Relaxed surfaces of InTe (I4/mcm)

Miller indices refer to the conventional cell with roughly a = 8.4 Å, c = 7.1 Å. A slab's termination, or an adsorbate's site, needn't be the most stable one. Unless it was free, the lattice is the bulk crystal's, which may come from another functional.

A (102) slab (28 In and 28 Te atoms), relaxed in r2SCAN+rVV10 with the first 20 atoms held:
56
Lattice="8.4637 0 0 0 18.3789 0 0 0 25.4341" pbc="T T F"
In 0 7.098 11.069
In 4.232 7.098 11.069
In 0 16.288 11.069
In 4.232 16.288 11.069
Te 6.918 3.928 11.671
Te 1.546 13.117 11.671
Te 2.686 4.977 12.115
Te 5.778 14.167 12.115
In 0 1.807 12.717
In 4.232 1.807 12.717
In 0 10.996 12.717
In 4.232 10.996 12.717
Te 5.778 7.825 13.319
Te 2.686 17.015 13.319
Te 1.546 8.875 13.763
Te 6.918 18.064 13.763
In 0 5.704 14.365
In 4.232 5.704 14.365
In 0 14.894 14.365
In 4.232 14.894 14.365
Te 6.344 2.642 7.348
Te 2.12 11.831 7.348
In 3.6 0.406 8.037
In 4.864 9.595 8.037
Te 1.753 5.106 8.105
Te 6.71 14.295 8.105
In 0.687 8.885 8.157
In 7.776 18.075 8.157
In 4.38 4.286 8.504
In 4.084 13.475 8.504
Te 5.905 6.594 8.845
Te 2.559 15.783 8.845
In 8.33 3.37 9.284
In 0.134 12.56 9.284
Te 5.647 0.15 10.256
Te 1.375 1.148 10.295
Te 2.817 9.339 10.256
Te 7.089 10.338 10.295
Te 1.375 2.465 15.14
Te 7.089 11.654 15.14
Te 5.647 3.463 15.179
Te 2.817 12.653 15.179
In 8.33 0.243 16.15
In 0.134 9.432 16.15
Te 2.559 6.208 16.589
Te 5.905 15.398 16.589
In 4.084 8.517 16.93
In 4.38 17.706 16.93
In 7.776 3.917 17.277
Te 6.71 7.697 17.329
In 0.687 13.107 17.277
Te 1.753 16.886 17.329
In 3.6 3.207 17.397
In 4.864 12.397 17.397
Te 6.344 0.971 18.087
Te 2.12 10.161 18.087
